Relaxed crystal structures

Mn2IrGe (I-4m2), relaxed in r2SCAN:
{"group": "I-4m2", "cell": {"a": 3.898, "c": 7.361}, "sites": [["Ge", "2a", 0, 0, 0], ["Mn", "2b", 0, 0, 0.5], ["Mn", "2c", 0, 0.5, 0.25], ["Ir", "2d", 0, 0.5, 0.75]]}

Mn2IrGe (I4/mmm), relaxed in r2SCAN:
{"group": "I4/mmm", "cell": {"a": 3.842, "c": 7.669}, "sites": [["Ge", "2a", 0, 0, 0], ["Ir", "2b", 0, 0, 0.5], ["Mn", "4d", 0, 0.5, 0.25]]}

Mn2NiGe (P4/mmm), relaxed in r2SCAN:
{"group": "P4/mmm", "cell": {"a": 3.773, "c": 3.675}, "sites": [["Ge", "1a", 0, 0, 0], ["Ni", "1c", 0.5, 0.5, 0], ["Mn", "2e", 0, 0.5, 0.5]]}
